Relaxed structures from a DFT study of Sb on Sc's site in ScAl7N8 (Cm)

They can include metastable forms and reference structures, such as a clean host or a free molecule. Learned potentials proposed many of the starting structures, and made any amorphous part.

A periodic cell (Al28N32SbSc3, charge -1, atomic moments summing to 0.5 μB), relaxed in r2SCAN:
64
Lattice="-5.0116 6.3218 5.4805 5.0116 6.3218 -5.4805 -5.0257 6.3218 -5.484" pbc="T T T"
Al -0.002 11.063 -8.246
N -0.626 9.481 -7.448
Al -2.502 9.472 -7.328
Al -2.44 12.64 -7.277
N -0.521 12.636 -7.269
Al -0.2 6.317 -5.452
N 1.831 6.314 -5.464
Al -4.974 9.369 -5.471
N -2.993 9.48 -5.459
Sc 0.003 9.523 -5.503
N 2.057 9.479 -5.489
Sc -5.036 12.625 -5.462
N -2.96 12.646 -5.459
N -3.022 15.823 -5.454
Al -5.001 15.879 -5.446
Al -2.344 7.915 -4.541
Al 2.419 7.868 -4.532
N -5.593 10.896 -4.535
Al -2.456 11.078 -4.53
N -0.575 11.17 -4.474
Al -2.457 14.213 -4.524
N -5.59 14.348 -4.537
N -5.738 17.329 -4.481
N -5.741 7.925 -4.449
N -0.46 7.919 -4.419
N -3.088 4.737 -2.752
N -3.085 7.9 -2.76
Al -4.968 11.001 -2.784
Al -4.964 14.266 -2.786
Al 0.052 4.738 -2.68
N 1.94 4.758 -2.675
Al -5.011 7.893 -2.73
Al 0.057 7.9 -2.669
N 1.94 7.884 -2.667
N -3.083 11.011 -2.742
Al 0.014 11.074 -2.713
N -3.077 14.26 -2.733
N -5.648 9.471 -1.952
N -5.435 12.634 -1.985
Al -2.51 6.315 -1.856
N -0.628 6.32 -1.92
N -0.773 12.609 -1.949
Al -7.337 12.655 -1.883
Al -2.442 3.166 -1.83
N -0.539 3.152 -1.807
Al -7.525 9.491 -1.832
Al -2.441 9.472 -1.833
N -0.528 9.495 -1.798
Al -2.65 12.63 -1.812
Sb -9.809 12.739 -0.113
N -3.006 6.313 0.014
Sc -5.012 9.438 -0.003
N -2.96 9.467 -0.021
N -7.211 12.654 -0.032
Al -4.961 6.321 0.053
Al -2.447 4.7 0.94
Al -2.444 7.929 0.928
Al -7.387 11.074 0.941
Al -2.569 11.078 0.938
N -5.586 7.787 1.026
N -5.492 11.047 1.058
N -3.052 7.881 2.733
N -3.073 4.768 2.76
Al -4.979 7.867 2.809
